Relaxed surfaces of KAu4Sn2 (I4/mcm)

Miller indices refer to the conventional cell with roughly a = 8.8 Å, c = 8.2 Å. A slab's termination, or an adsorbate's site, needn't be the most stable one. Unless it was free, the lattice is the bulk crystal's, which may come from another functional.

A (100) slab (16 Au, 4 K and 8 Sn atoms), relaxed in RPBE with the first 14 atoms held:
28
Lattice="8.4132 0 0 0 9.2608 0 0 0 24.8208" pbc="T T F"
Au 2.813 1.414 10.996
Au 5.6 1.414 10.996
Au 1.394 7.847 10.996
Au 7.02 7.847 10.996
Sn 0 1.285 11.126
Sn 4.207 7.976 11.126
K 2.103 4.63 12.41
K 6.31 4.63 12.41
Sn 4.207 1.285 13.695
Sn 0 7.976 13.695
Au 1.394 1.414 13.824
Au 7.02 1.414 13.824
Au 2.813 7.847 13.824
Au 5.6 7.847 13.824
K 6.31 0 7.935
Sn 4.179 3.321 8.962
Sn 0.028 5.939 8.962
Au 7.005 3.364 9.419
Au 5.615 5.896 9.419
Au 1.36 3.38 9.464
Au 2.847 5.881 9.464
Au 2.798 3.364 15.402
Au 5.567 3.38 15.356
Au 1.409 5.896 15.402
Au 7.053 5.881 15.356
Sn 8.386 3.321 15.859
Sn 4.234 5.939 15.859
K 2.103 0 16.886

A (100) slab (16 Au, 4 K and 8 Sn atoms), relaxed in RPBE with the first 15 atoms held:
28
Lattice="8.4132 0 0 0 9.2608 0 0 0 24.8208" pbc="T T F"
K 6.31 0 6.685
Sn 4.179 3.321 7.712
Sn 0.028 5.939 7.712
Au 1.36 3.38 8.214
Au 7.005 3.364 8.169
Au 2.847 5.881 8.214
Au 5.615 5.896 8.169
Au 2.813 1.414 9.746
Au 5.6 1.414 9.746
Au 1.394 7.847 9.746
Au 7.02 7.847 9.746
Sn 0 1.285 9.876
Sn 4.207 7.976 9.876
K 2.103 4.63 11.16
K 6.31 4.63 11.16
Sn 4.306 1.325 12.484
Au 1.425 1.384 12.47
Au 2.782 7.877 12.47
Sn 8.313 7.936 12.484
Au 7.136 1.27 13.141
Au 5.484 7.991 13.141
Au 2.732 3.32 14.146
Au 5.522 3.422 14.138
Au 7.098 5.839 14.138
Au 1.475 5.941 14.146
Sn 8.383 3.345 14.753
Sn 4.237 5.916 14.753
K 2.103 0 15.583

A (100) slab with C added as an adsorbate (16 Au, 1 C, 4 K and 8 Sn atoms), relaxed in RPBE with the first 15 atoms held:
29
Lattice="8.4132 0 0 0 9.2608 0 0 0 24.8208" pbc="T T F"
K 6.31 0 6.685
Sn 4.179 3.321 7.712
Sn 0.028 5.939 7.712
Au 1.36 3.38 8.214
Au 7.005 3.364 8.169
Au 2.847 5.881 8.214
Au 5.615 5.896 8.169
Au 2.813 1.414 9.746
Au 5.6 1.414 9.746
Au 1.394 7.847 9.746
Au 7.02 7.847 9.746
Sn 0 1.285 9.876
Sn 4.207 7.976 9.876
K 2.103 4.63 11.16
K 6.31 4.63 11.16
Au 1.242 1.507 12.441
Au 2.935 7.721 12.401
Sn 8.39 8.116 12.43
Sn 4.188 1.103 12.464
Au 6.888 1.131 13.111
Au 5.528 7.748 13.447
Au 2.945 3.106 14.04
Au 5.689 3.387 14.271
C 0.397 7.026 14.268
Au 7.32 5.63 14.42
Au 1.888 5.654 14.424
Sn 0.101 2.977 14.738
Sn 4.527 5.748 15.181
K 2.147 9.004 15.644
